Relaxed structures from a DFT study of the I2 stacking fault on (0001) in a random wurtzite Zn0.917Cd0.083O alloy

They can include metastable forms and reference structures, such as a clean host or a free molecule. Learned potentials proposed many of the starting structures, and made any amorphous part.

The alloy (Cd6O72Zn66), relaxed in r2SCAN:
144
Lattice="9.7986 -5.6572 0 0 11.3144 0 -1.6331 -0.9429 15.7771" pbc="T T T"
Cd 6.508 5.63 0.249
Zn 8.169 -2.731 0.296
Zn 0.087 -0.007 0.284
Zn 6.557 0.049 0.339
Zn 1.613 2.816 0.332
Zn 4.875 2.783 0.329
Zn 8.217 2.805 0.338
Zn 3.207 5.623 0.324
Zn 0.005 5.68 0.311
Zn 1.663 8.467 0.345
Zn 4.869 -2.81 0.36
Zn 3.257 0.001 0.396
O 4.88 -2.851 2.348
O 8.159 -2.628 2.282
O 0.167 -0.086 2.254
O 6.544 0.071 2.32
O 1.637 2.822 2.319
O 4.876 2.809 2.309
O 8.175 2.843 2.326
O 3.23 5.633 2.307
O 0.005 5.719 2.291
O 1.664 8.469 2.331
O 3.286 -0.009 2.384
O 6.368 5.558 2.42
Cd 8.188 -4.706 2.932
Zn 6.47 -1.809 2.904
Zn 0.05 3.849 2.905
Zn 3.265 -1.888 2.989
Zn 1.669 0.954 2.98
Zn 4.905 0.952 2.965
Zn 8.18 0.959 2.967
Zn 6.507 3.694 2.988
Zn 3.27 3.764 2.954
Zn 1.638 6.598 2.955
Zn 4.817 6.591 2.997
Zn 0.03 9.397 2.955
O 6.369 -1.775 4.869
O 8.171 0.934 4.95
O 4.885 0.981 4.941
O 3.297 3.783 4.936
O 0.156 3.874 4.866
O 1.658 6.6 4.93
O -0.006 9.404 4.94
O 3.236 -1.875 4.983
O 1.606 0.956 4.964
O 6.522 3.719 4.963
O 4.886 6.593 4.976
O 8.168 -4.882 5.103
Zn 3.269 0.028 5.54
Zn 4.873 -2.835 5.569
Cd 8.16 -2.768 5.584
Zn 0.044 -0.061 5.648
Zn 6.505 0.054 5.579
Zn 1.675 2.849 5.569
Zn 4.887 2.833 5.609
Zn 8.162 2.818 5.578
Zn 3.257 5.648 5.595
Zn 6.479 5.588 5.603
Zn 0.026 5.7 5.584
Zn 1.617 8.464 5.553
O 5.042 -2.906 7.536
O 3.286 0.162 7.504
O 1.635 2.887 7.55
O 1.505 8.38 7.514
O 0.02 -0.021 7.645
O 6.524 -0.001 7.562
O 8.12 2.793 7.558
O 4.896 2.861 7.586
O -0.025 5.634 7.561
O 6.529 5.613 7.586
O 3.263 5.659 7.576
O 8.198 -2.823 7.755
Zn 8.139 -4.737 8.197
Zn 6.556 -1.864 8.243
Zn 8.16 0.922 8.204
Zn 1.642 1.011 8.16
Zn 4.927 0.987 8.203
Zn 3.27 3.783 8.22
Zn 6.533 3.756 8.229
Zn 1.607 6.543 8.206
Zn 4.916 6.559 8.205
Zn -0.052 9.375 8.173
Cd 3.254 -1.877 8.251
Zn 0.03 3.788 8.261
O 1.781 1.039 10.121
O -0.007 9.245 10.131
O 8.013 -4.65 10.17
O 6.514 -1.846 10.215
O 8.167 0.897 10.187
O 4.945 0.97 10.184
O 0.006 3.768 10.235
O 3.291 3.79 10.204
O 6.544 3.768 10.213
O 1.631 6.539 10.186
O 4.867 6.596 10.188
O 3.249 -1.872 10.453
Zn 4.941 -2.853 10.832
Zn 8.143 -2.803 10.824
Cd 0.016 -0.012 10.83
Zn 4.908 2.84 10.833
Zn 8.146 2.768 10.82
Zn 1.656 2.865 10.831
Zn 6.483 5.65 10.844
Zn 3.264 5.656 10.847
Zn 6.534 0.014 10.856
Zn 3.32 0.078 10.859
Zn -0.007 5.645 10.857
Zn 1.603 8.394 10.852
O 5.068 -2.897 12.783
O 8.18 -2.849 12.816
O 6.532 0.027 12.838
O 3.271 0.219 12.82
O 1.596 2.833 12.802
O 8.166 2.796 12.794
O 4.911 2.877 12.818
O -0.018 5.621 12.837
O 6.546 5.636 12.83
O 3.272 5.654 12.836
O 1.483 8.361 12.81
O -0.006 -0.018 13.015
Cd 3.264 -1.872 13.435
Zn 3.234 3.748 13.405
Zn 6.571 3.756 13.423
Zn 4.919 6.585 13.443
Zn 8.136 -4.705 13.499
Zn 6.588 -1.86 13.451
Zn 8.18 0.94 13.471
Zn 1.609 0.995 13.531
Zn 4.94 1.015 13.489
Zn -0.015 3.75 13.467
Zn 1.614 6.526 13.496
Zn -0.039 9.385 13.505
O 4.895 -4.539 15.415
O 6.538 -1.809 15.432
O 3.085 3.658 15.371
O 6.702 3.693 15.398
O 8.129 -4.707 15.496
O 1.602 0.916 15.509
O 4.919 0.985 15.474
O -0.045 3.743 15.456
O -1.591 6.603 15.455
O 1.65 6.566 15.482
O 0.065 9.386 15.478
O 3.275 -1.852 15.633

The alloy (Cd6O72Zn66), relaxed in r2SCAN:
144
Lattice="9.7986 -5.6572 0 0 11.3144 0 0 1.8857 15.7756" pbc="T T T"
Cd 8.104 -2.822 0.248
Zn 1.707 2.81 0.287
Zn 8.187 2.867 0.311
Zn 3.264 5.627 0.324
Zn 6.496 5.602 0.32
Zn 0.036 5.747 0.292
Zn 1.637 8.501 0.324
Zn 0.023 11.301 0.346
Zn 3.268 0.005 0.379
Zn 6.525 0.058 0.355
Zn 4.921 2.818 0.358
Zn 4.828 8.451 0.358
O 6.529 -0.001 2.344
O 1.798 2.739 2.257
O 4.936 2.81 2.345
O 8.173 2.888 2.292
O 3.281 5.636 2.311
O 6.504 5.63 2.301
O 9.793 5.67 2.336
O 0.011 5.849 2.277
O 1.638 8.54 2.303
O 4.858 8.457 2.34
O 7.991 -2.918 2.423
O 3.283 -0.008 2.366
Zn 8.128 1.017 2.908
Cd 0.02 3.773 2.938
Zn 1.698 6.667 2.905
Zn 6.444 -1.876 2.995
Zn 1.644 0.913 2.97
Zn 4.901 0.939 2.985
Zn 3.316 3.764 2.966
Zn 6.544 3.774 2.958
Zn 8.126 6.53 2.983
Zn 4.904 6.585 2.96
Zn 0.006 9.438 2.959
Zn 3.264 9.43 2.967
O 8.011 1.053 4.87
O 6.521 3.804 4.933
O 4.931 6.608 4.941
O 1.793 6.698 4.866
O 0.002 9.417 4.944
O 3.288 9.429 4.943
O 6.519 -1.887 4.976
O 1.623 0.921 4.953
O 4.873 0.955 4.979
O 3.246 3.778 4.953
O 8.152 6.551 4.959
O 0.005 3.605 5.11
Zn 4.905 2.854 5.543
Zn 8.11 -2.896 5.603
Zn 3.253 -0.018 5.551
Zn 6.51 -0.003 5.571
Zn 8.139 2.881 5.584
Zn 9.788 5.644 5.574
Cd 0 5.718 5.593
Zn 3.31 5.67 5.565
Zn 6.523 5.657 5.604
Zn 1.655 8.526 5.583
Zn 4.892 8.476 5.593
Zn 1.681 2.77 5.654
O 3.142 -0.101 7.513
O 6.676 -0.077 7.537
O 4.92 2.984 7.506
O 3.267 5.713 7.544
O 8.161 -2.873 7.587
O 8.158 2.824 7.567
O 9.749 5.621 7.554
O 6.531 5.688 7.579
O 1.604 8.46 7.562
O 4.896 8.487 7.576
O 1.656 2.809 7.653
O 0.034 5.665 7.764
Zn 6.548 -1.926 8.207
Zn 9.769 -1.908 8.197
Zn 1.578 0.883 8.168
Zn 3.281 3.844 8.164
Zn 6.561 3.818 8.199
Zn 9.793 3.754 8.207
Zn 4.904 6.608 8.213
Zn 8.164 6.583 8.23
Zn 3.238 9.374 8.197
Cd 4.89 0.946 8.263
Zn 8.188 0.962 8.251
Zn 1.669 6.615 8.267
O 1.618 0.747 10.127
O 3.429 3.881 10.125
O 6.496 -1.891 10.192
O 9.646 -1.819 10.171
O 8.142 0.976 10.226
O 6.578 3.805 10.176
O 1.65 6.593 10.243
O 4.927 6.611 10.193
O 8.172 6.598 10.211
O 0 9.395 10.19
O 3.255 9.372 10.175
O 4.886 0.944 10.468
Zn 8.116 -2.838 10.841
Zn 9.782 0.027 10.824
Cd 1.661 2.812 10.788
Zn 8.165 2.847 10.839
Zn 4.963 2.901 10.85
Zn 9.769 5.608 10.841
Zn 6.539 5.671 10.844
Zn 4.884 8.477 10.823
Zn 3.227 -0.095 10.859
Zn 6.578 -0.037 10.861
Zn 3.304 5.701 10.86
Zn 1.621 8.475 10.85
O 8.186 -2.839 12.826
O 3.095 -0.122 12.819
O 6.709 -0.104 12.823
O 8.163 2.866 12.814
O 4.932 3.029 12.807
O 0.024 5.643 12.819
O 3.258 5.682 12.838
O 6.542 5.709 12.828
O 9.771 5.665 12.82
O 1.59 8.454 12.829
O 4.858 8.465 12.801
O 1.675 2.811 12.967
Zn 6.512 -1.964 13.422
Cd 4.894 0.943 13.428
Zn 8.226 0.987 13.43
Zn 0.015 3.765 13.448
Zn 0 9.447 13.449
Zn 1.584 0.923 13.519
Zn 3.279 3.82 13.505
Zn 6.579 3.843 13.492
Zn 1.623 6.588 13.472
Zn 4.895 6.596 13.47
Zn 8.172 6.617 13.475
Zn 3.225 9.352 13.488
O 8.178 1.145 15.406
O 0.131 3.709 15.426
O 6.331 9.311 15.384
O 0.012 9.498 15.428
O 1.657 0.944 15.499
O 3.334 3.747 15.477
O 6.556 3.813 15.476
O 1.619 6.591 15.47
O 4.87 6.558 15.455
O 8.172 6.635 15.464
O 3.22 9.39 15.471
O 4.912 0.928 15.629

The alloy (Cd6O72Zn66), relaxed in r2SCAN:
144
Lattice="9.7986 -5.6572 0 0 11.3144 0 1.6331 -0.9429 15.7747" pbc="T T T"
Cd 9.773 5.663 0.25
Zn 8.119 -2.773 0.329
Zn 3.342 -0.01 0.325
Zn 9.813 0.035 0.307
Zn 4.908 2.817 0.335
Zn 8.147 2.789 0.321
Zn 1.646 2.917 0.304
Zn 6.475 5.634 0.327
Zn 3.27 5.661 0.314
Zn 1.673 8.444 0.348
Zn 6.565 0.007 0.377
Zn 4.917 8.459 0.366
O 8.137 -2.831 2.319
O 3.424 -0.084 2.295
O 9.801 0.061 2.288
O 4.918 2.818 2.321
O 8.146 2.812 2.301
O 1.63 3.025 2.289
O 6.493 5.639 2.31
O 3.269 5.706 2.294
O 1.636 8.489 2.337
O 6.574 -0.007 2.366
O 9.628 5.567 2.423
O 4.922 8.46 2.353
Zn 9.736 -1.813 2.896
Zn 3.324 3.836 2.907
Zn 6.522 -1.882 2.984
Zn 4.95 0.946 2.975
Cd 1.646 0.953 2.956
Zn 8.182 0.958 2.965
Zn 9.772 3.702 2.985
Zn 6.545 3.769 2.954
Zn 1.639 6.6 2.958
Zn 4.896 6.59 2.965
Zn 8.08 6.611 2.984
Zn 3.288 9.391 2.968
O 9.636 -1.776 4.86
O 8.155 0.98 4.939
O 6.567 3.783 4.935
O 3.424 3.871 4.868
O 1.636 6.586 4.943
O 4.922 6.599 4.939
O 6.502 -1.873 4.979
O 4.879 0.953 4.961
O 9.788 3.722 4.961
O 8.153 6.598 4.965
O 3.258 9.402 4.953
O 1.636 0.78 5.125
Zn 6.538 0.027 5.543
Zn 8.138 -2.833 5.566
Zn 9.772 0.051 5.579
Zn 4.945 2.846 5.564
Zn 8.156 2.833 5.609
Cd 1.626 2.897 5.594
Zn 9.741 5.59 5.605
Zn 3.288 5.698 5.584
Zn 6.528 5.65 5.588
Zn 1.625 8.47 5.577
Zn 4.885 8.464 5.557
Zn 3.315 -0.06 5.651
O 8.311 -2.909 7.53
O 6.551 0.158 7.507
O 4.903 2.885 7.544
O 4.775 8.384 7.52
O 9.792 -0.005 7.56
O 8.163 2.858 7.586
O 3.238 5.635 7.563
O 9.794 5.611 7.589
O 6.533 5.659 7.568
O 1.585 8.448 7.557
O 3.289 -0.021 7.651
O 1.668 2.837 7.766
Zn 9.819 -1.865 8.245
Zn 1.607 0.919 8.196
Zn 4.91 1.014 8.166
Zn 8.195 0.983 8.199
Zn 6.536 3.785 8.213
Zn 9.799 3.754 8.231
Zn 4.877 6.541 8.197
Zn 1.625 6.579 8.211
Zn 8.182 6.559 8.208
Zn 3.211 9.373 8.172
Cd 6.53 -1.88 8.258
Zn 3.305 3.788 8.263
O 5.048 1.049 10.129
O 3.248 9.243 10.133
O 9.772 -1.848 10.216
O 1.481 1.01 10.172
O 8.21 0.958 10.178
O 3.287 3.774 10.238
O 6.553 3.794 10.193
O 9.804 3.765 10.215
O 4.903 6.535 10.175
O 1.625 6.56 10.195
O 8.133 6.592 10.19
O 6.53 -1.882 10.462
Cd 3.285 -0.011 10.826
Zn 8.159 2.831 10.813
Zn 1.615 2.867 10.801
Zn 9.75 5.647 10.844
Zn 3.259 5.656 10.847
Zn 1.603 8.43 10.838
Zn 4.87 8.391 10.824
Zn 8.221 -2.871 10.859
Zn 9.796 0.008 10.867
Zn 6.584 0.074 10.854
Zn 4.935 2.873 10.857
Zn 6.532 5.653 10.855
O 8.358 -2.945 12.816
O 6.517 0.2 12.814
O 8.136 2.84 12.787
O 1.661 2.852 12.786
O 4.887 2.855 12.835
O 9.825 5.63 12.829
O 3.24 5.657 12.824
O 6.539 5.651 12.841
O 4.745 8.36 12.776
O 1.601 8.476 12.821
O 9.79 0.013 12.851
O 3.26 -0.008 13.016
Cd 6.54 -1.897 13.395
Zn 1.607 0.997 13.447
Zn 9.763 3.748 13.411
Zn 3.26 3.786 13.444
Zn 9.86 -1.872 13.481
Zn 4.876 1.002 13.533
Zn 8.185 0.992 13.489
Zn 6.529 3.763 13.467
Zn 4.882 6.54 13.486
Zn 8.193 6.538 13.494
Zn 1.633 6.606 13.473
Zn 3.235 9.384 13.476
O 3.427 -1.975 15.443
O 1.618 1.149 15.424
O 9.621 3.669 15.377
O 3.271 3.836 15.427
O 9.814 -1.842 15.468
O 4.887 0.949 15.522
O 8.147 0.917 15.469
O 6.496 3.743 15.453
O 1.646 6.633 15.46
O 4.936 6.587 15.466
O 8.172 6.574 15.48
O 6.603 -1.917 15.586

The alloy (Cd6O72Zn66), relaxed in r2SCAN:
144
Lattice="9.7986 -5.6572 0 0 11.3144 0 0 -1.8857 15.7764" pbc="T T T"
Cd 8.141 -4.707 0.266
Zn 6.5 -1.838 0.329
Zn 8.164 0.918 0.313
Zn 1.717 0.961 0.253
Zn 6.514 3.74 0.327
Zn 0.03 3.814 0.32
Zn 3.299 3.806 0.296
Zn 1.622 6.581 0.336
Zn 4.844 6.619 0.331
Zn 0.012 9.325 0.279
Zn 3.234 -1.894 0.375
Zn 4.908 0.98 0.374
O 1.794 1.034 2.237
O 9.794 3.553 2.244
O 6.485 -1.847 2.31
O 8.161 0.9 2.3
O 0.004 3.773 2.31
O 3.326 3.816 2.272
O 6.543 3.787 2.315
O 1.634 6.556 2.32
O 4.878 6.627 2.319
O 8.028 -4.622 2.442
O 3.242 -1.887 2.367
O 4.92 0.982 2.357
Zn 8.124 -2.734 2.943
Cd 0.046 -0.049 2.931
Zn 8.13 2.772 2.941
Zn 1.693 2.891 2.879
Zn 4.893 -2.815 2.967
Zn 3.311 0.006 2.962
Zn 6.527 0.015 2.957
Zn 9.793 -0.007 2.958
Zn 4.908 2.858 2.964
Zn 3.274 5.66 2.951
Zn 6.466 5.652 2.992
Zn 1.645 8.424 2.969
O 1.784 2.93 4.85
O 8.014 -2.703 4.907
O 6.516 0.043 4.938
O 9.796 -0.001 4.946
O 8.148 2.797 4.925
O 4.924 2.853 4.946
O 3.288 5.66 4.93
O 4.877 -2.817 4.971
O 3.243 0.008 4.957
O 6.522 5.641 4.976
O 1.623 8.457 4.954
O 0.009 -0.184 5.109
Zn 4.904 -0.915 5.542
Zn 3.256 7.524 5.549
Zn 6.512 -3.782 5.564
Zn 8.135 -0.872 5.595
Cd 0.002 1.93 5.579
Zn 3.304 1.904 5.557
Zn 6.523 1.901 5.595
Zn 9.777 1.883 5.571
Zn 8.113 4.647 5.621
Zn 4.888 4.716 5.602
Zn 1.651 4.757 5.573
Zn 1.687 -1.008 5.659
O 6.675 -3.856 7.533
O 4.918 -0.782 7.505
O 3.268 1.945 7.538
O 3.137 7.441 7.509
O 8.157 -0.941 7.572
O 6.534 1.923 7.574
O 9.742 1.853 7.552
O 1.603 4.692 7.554
O 4.897 4.722 7.581
O 8.163 4.669 7.599
O 1.656 -0.963 7.657
O 0.035 1.887 7.756
Zn 9.772 -5.68 8.211
Cd 4.89 -2.824 8.246
Zn 8.19 -2.809 8.233
Zn 9.793 -0.017 8.208
Zn 3.278 0.077 8.163
Zn 6.56 0.05 8.197
Zn 4.903 2.841 8.207
Zn 8.163 2.812 8.245
Zn 3.235 5.603 8.197
Zn 6.55 5.616 8.218
Zn 1.575 8.427 8.167
Zn 1.666 2.845 8.256
O 3.421 0.113 10.125
O 1.615 8.293 10.126
O 9.647 -5.596 10.188
O 8.145 -2.796 10.207
O 6.583 0.026 10.174
O 9.793 -0.046 10.191
O 1.652 2.823 10.231
O 4.929 2.849 10.187
O 8.175 2.827 10.228
O 3.261 5.602 10.174
O 6.505 5.648 10.202
O 4.88 -2.825 10.448
Zn 6.576 -3.798 10.838
Zn 9.782 -3.736 10.811
Cd 1.664 -0.962 10.809
Zn 4.96 -0.872 10.837
Zn 9.773 1.823 10.835
Zn 6.531 1.892 10.83
Zn 1.627 4.703 10.844
Zn 4.888 4.711 10.835
Zn 8.162 -0.94 10.855
Zn 3.306 1.937 10.852
Zn 8.118 4.705 10.871
Zn 3.228 7.451 10.851
O 6.699 -3.851 12.791
O 8.152 -0.95 12.838
O 4.918 -0.74 12.79
O 9.782 1.849 12.814
O 0.034 1.889 12.801
O 3.276 1.93 12.829
O 6.527 1.911 12.809
O 1.612 4.686 12.819
O 4.874 4.717 12.817
O 3.092 7.43 12.81
O 8.185 4.692 12.872
O 1.668 -0.963 12.997
Cd 4.887 -2.82 13.42
Zn 0.017 0.027 13.448
Zn 8.17 2.791 13.432
Zn -0.001 5.627 13.447
Zn 6.517 5.629 13.433
Zn 8.224 -2.832 13.473
Zn 3.282 0.07 13.49
Zn 6.568 0.052 13.49
Zn 1.637 2.824 13.465
Zn 4.914 2.843 13.466
Zn 3.228 5.598 13.497
Zn 1.575 8.449 13.517
O 0.147 0.092 15.417
O 8.173 2.645 15.4
O 1.663 2.839 15.448
O 4.933 2.861 15.45
O 0.001 5.574 15.42
O 6.349 5.766 15.388
O 8.165 -2.851 15.459
O 3.335 0.049 15.457
O 6.541 -0.022 15.469
O 3.218 5.668 15.477
O 1.609 8.475 15.5
O 4.843 -2.789 15.611

The alloy (Cd6O72Zn66), relaxed in r2SCAN:
144
Lattice="9.7986 -5.6572 0 0 11.3144 0 1.6331 0.9429 15.7797" pbc="T T T"
Zn 1.681 0.895 0.248
Zn 9.795 -1.819 0.279
Zn 8.134 0.948 0.292
Zn 6.505 3.748 0.325
Zn 9.811 3.699 0.331
Zn 3.301 3.814 0.275
Zn 1.623 6.592 0.32
Zn 4.873 6.615 0.291
Cd 8.168 6.596 0.318
Zn 6.521 -1.836 0.354
Zn 4.891 0.974 0.39
Zn 3.241 9.399 0.364
O 1.637 0.726 2.226
O 3.409 3.879 2.248
O 6.529 -1.857 2.343
O 9.651 -1.783 2.252
O 8.096 0.985 2.275
O 9.795 3.718 2.314
O 6.539 3.803 2.311
O 1.628 6.592 2.31
O 4.962 6.634 2.269
O 3.267 9.373 2.349
O 4.881 0.969 2.378
O 8.192 6.607 2.5
Zn 9.735 0.077 2.891
Cd 1.634 2.792 2.881
Zn 8.145 2.842 2.94
Zn 3.319 5.732 2.893
Zn 4.923 8.484 2.948
Zn 8.137 -2.8 3
Zn 3.286 -0.059 2.958
Zn 6.519 0.02 2.974
Zn 4.926 2.858 2.972
Zn 9.808 5.582 2.983
Zn 6.528 5.665 2.99
Zn 1.629 8.465 2.971
O 3.261 -0.03 4.948
O 9.642 0.112 4.858
O 8.144 2.868 4.923
O 3.415 5.76 4.86
O 4.934 8.484 4.932
O 8.178 -2.824 4.982
O 6.509 0.02 4.976
O 4.871 2.846 4.961
O 9.803 5.61 4.963
O 6.552 5.669 4.971
O 1.633 8.471 4.957
O 1.634 2.651 5.063
Zn 4.891 -0.964 5.547
Zn 6.53 1.922 5.542
Zn 9.757 -3.843 5.619
Zn 8.144 -0.939 5.571
Zn 3.306 1.824 5.64
Zn 9.762 1.94 5.576
Zn 4.928 4.735 5.579
Zn 8.161 4.722 5.599
Cd 1.627 4.759 5.573
Zn 6.543 7.545 5.594
Zn 3.296 7.586 5.58
Zn 1.633 10.353 5.586
O 4.773 -1.045 7.509
O 8.313 -1.02 7.536
O 6.55 2.052 7.504
O 9.805 -3.813 7.596
O 3.285 1.868 7.641
O 9.789 1.882 7.557
O 8.17 4.748 7.58
O 4.899 4.774 7.555
O 3.241 7.52 7.56
O 6.539 7.552 7.577
O 1.586 10.335 7.564
O 1.669 4.717 7.75
Zn 8.191 -2.867 8.213
Zn 3.215 -0.053 8.169
Cd 6.523 0.01 8.242
Zn 9.827 0.022 8.24
Zn 1.612 2.809 8.215
Zn 4.907 2.902 8.165
Zn 8.195 2.875 8.198
Zn 9.801 5.642 8.237
Zn 6.54 5.671 8.209
Zn 4.876 8.431 8.197
Zn 1.626 8.462 8.203
Zn 3.297 5.675 8.265
O 3.251 -0.189 10.128
O 5.051 2.938 10.126
O 8.143 -2.837 10.196
O 9.78 0.035 10.212
O 1.485 2.892 10.19
O 8.213 2.851 10.176
O 3.284 5.653 10.24
O 6.56 5.677 10.192
O 9.809 5.658 10.22
O 1.627 8.438 10.187
O 4.895 8.428 10.175
O 6.516 0.007 10.442
Zn 4.868 -1.034 10.844
Zn 8.207 -0.97 10.833
Cd 3.297 1.867 10.823
Zn 6.589 1.957 10.845
Zn 1.616 4.749 10.819
Zn 8.169 4.721 10.823
Zn 3.258 7.536 10.847
Zn 6.527 7.542 10.833
Zn 1.607 10.307 10.826
Zn 9.754 -3.782 10.869
Zn 9.796 1.893 10.86
Zn 4.938 4.761 10.855
O 4.738 -1.059 12.8
O 8.326 -1.025 12.785
O 9.783 1.893 12.843
O 6.535 2.085 12.801
O 1.662 4.717 12.809
O 4.903 4.749 12.836
O 8.166 4.741 12.8
O 3.236 7.519 12.825
O 6.52 7.55 12.816
O 1.609 10.332 12.803
O 9.824 -3.797 12.868
O 3.296 1.861 13.009
Zn 8.167 -2.856 13.441
Cd 6.524 0.005 13.439
Zn 9.805 5.62 13.442
Zn 6.549 5.669 13.444
Zn 3.207 -0.054 13.495
Zn 9.846 0.005 13.456
Zn 1.646 2.853 13.458
Zn 4.903 2.892 13.521
Zn 8.188 2.886 13.485
Zn 3.267 5.655 13.463
Zn 4.866 8.424 13.483
Zn 1.628 8.469 13.47
O 8.03 -2.717 15.4
O 9.774 0.014 15.434
O 1.783 2.928 15.427
O 9.805 5.475 15.409
O 3.289 5.674 15.449
O 6.566 5.686 15.423
O 8.134 2.82 15.462
O 4.928 2.86 15.5
O 1.626 8.434 15.451
O 4.868 8.479 15.462
O 3.251 11.255 15.466
O 6.488 0.03 15.633

The alloy (Cd6O72Zn66), relaxed in r2SCAN:
144
Lattice="9.7986 -5.6572 0 0 11.3144 0 -1.6331 0.9429 15.777" pbc="T T T"
Cd 8.162 6.558 0.246
Zn 6.494 -1.826 0.297
Zn 8.16 0.935 0.307
Zn 1.67 0.952 0.325
Zn 4.877 0.976 0.345
Zn 6.504 3.72 0.325
Zn 0.059 3.843 0.278
Zn 3.276 3.81 0.33
Zn 1.648 6.61 0.301
Zn 4.856 6.614 0.326
Zn 0.007 9.358 0.343
Zn 3.239 9.433 0.359
O 0.153 3.877 2.249
O 3.244 -1.867 2.346
O 6.404 -1.794 2.275
O 1.621 0.947 2.33
O 8.162 0.941 2.3
O 4.838 0.992 2.322
O 6.52 3.729 2.307
O 3.28 3.805 2.316
O 1.69 6.636 2.276
O 4.914 6.609 2.314
O 0.007 9.377 2.327
O 8.166 6.387 2.412
Zn 6.48 0.071 2.9
Zn 1.672 2.835 2.946
Zn 0.049 5.735 2.892
Zn 4.868 8.49 2.95
Cd 8.186 -2.833 2.951
Zn 3.255 0.009 2.969
Zn 4.88 2.849 2.96
Zn 8.156 2.82 2.952
Zn 6.48 5.59 2.984
Zn 3.277 5.677 2.952
Zn 1.646 8.478 2.962
Zn 0.049 11.244 2.99
O 6.384 0.108 4.868
O 1.611 2.836 4.943
O 8.163 2.822 4.943
O 4.878 2.867 4.939
O 3.295 5.674 4.936
O 0.151 5.763 4.858
O 1.664 8.482 4.941
O 4.912 8.472 4.941
O 3.246 0.009 4.973
O 6.507 5.615 4.963
O 0.009 11.278 4.978
O 8.172 -2.995 5.125
Zn 3.265 1.909 5.542
Zn 4.882 -0.958 5.555
Cd 8.168 -0.881 5.599
Zn 6.5 1.94 5.575
Zn 1.672 4.731 5.552
Zn 4.881 4.718 5.612
Zn 8.151 4.708 5.571
Zn 3.278 7.543 5.584
Zn 6.486 7.473 5.627
Zn 0.021 7.59 5.579
Zn 1.637 10.343 5.567
Zn 0.052 1.822 5.652
O 5.047 -1.03 7.524
O 3.284 2.044 7.505
O 1.635 4.773 7.533
O 1.515 10.266 7.525
O 6.524 1.879 7.557
O 4.899 4.745 7.587
O 8.112 4.677 7.554
O -0.027 7.519 7.559
O 3.273 7.549 7.567
O 6.532 7.496 7.604
O 0.023 1.866 7.652
O 8.203 -0.94 7.771
Zn 8.142 -2.854 8.214
Zn 6.555 0.019 8.239
Zn 8.156 2.807 8.202
Zn 1.644 2.904 8.159
Zn 4.93 2.87 8.197
Zn 6.533 5.637 8.244
Zn 3.269 5.671 8.206
Zn 1.612 8.424 8.197
Zn 4.92 8.444 8.219
Zn -0.054 11.255 8.161
Cd 3.267 0.005 8.255
Zn 0.039 5.674 8.263
O 1.785 2.941 10.12
O -0.02 11.124 10.12
O 8.014 -2.769 10.191
O 6.511 0.034 10.211
O 4.95 2.85 10.176
O 8.158 2.782 10.185
O 0.021 5.654 10.238
O 3.294 5.678 10.185
O 6.54 5.655 10.228
O 1.632 8.427 10.175
O 4.873 8.476 10.202
O 3.25 0.005 10.459
Zn 4.947 -0.974 10.842
Zn 8.15 -0.909 10.811
Cd 0.032 1.865 10.813
Zn 3.321 1.964 10.841
Zn 4.896 4.719 10.825
Zn 8.142 4.65 10.831
Zn -0.009 7.538 10.843
Zn 3.258 7.537 10.84
Zn 1.59 10.279 10.842
Zn 6.531 1.891 10.862
Zn 1.675 4.762 10.854
Zn 6.487 7.531 10.874
O 5.071 -1.027 12.796
O 8.2 -0.937 12.802
O 6.522 1.887 12.846
O 3.265 2.103 12.796
O 4.885 4.739 12.803
O 8.151 4.68 12.807
O 1.643 4.752 12.829
O -0.027 7.529 12.819
O 3.248 7.542 12.823
O 1.446 10.264 12.8
O 6.554 7.515 12.877
O 0.028 1.866 12.997
Cd 3.248 0.011 13.383
Zn 6.535 5.608 13.422
Zn 0.01 5.662 13.442
Zn 4.891 8.454 13.443
Zn 8.182 -2.8 13.452
Zn 6.592 0.002 13.471
Zn 8.164 2.816 13.47
Zn 1.627 2.9 13.521
Zn 4.927 2.881 13.484
Zn 3.275 5.666 13.476
Zn 1.601 8.434 13.481
Zn -0.065 11.282 13.529
O 4.746 -2.73 15.404
O 8.169 2.782 15.45
O -1.494 2.934 15.423
O 6.53 5.428 15.383
O 0.054 5.699 15.419
O 6.537 -0.007 15.458
O 4.888 2.79 15.46
O 1.645 2.876 15.494
O 3.286 5.675 15.463
O 1.618 8.513 15.457
O -0.033 11.312 15.51
O 3.205 0.044 15.57
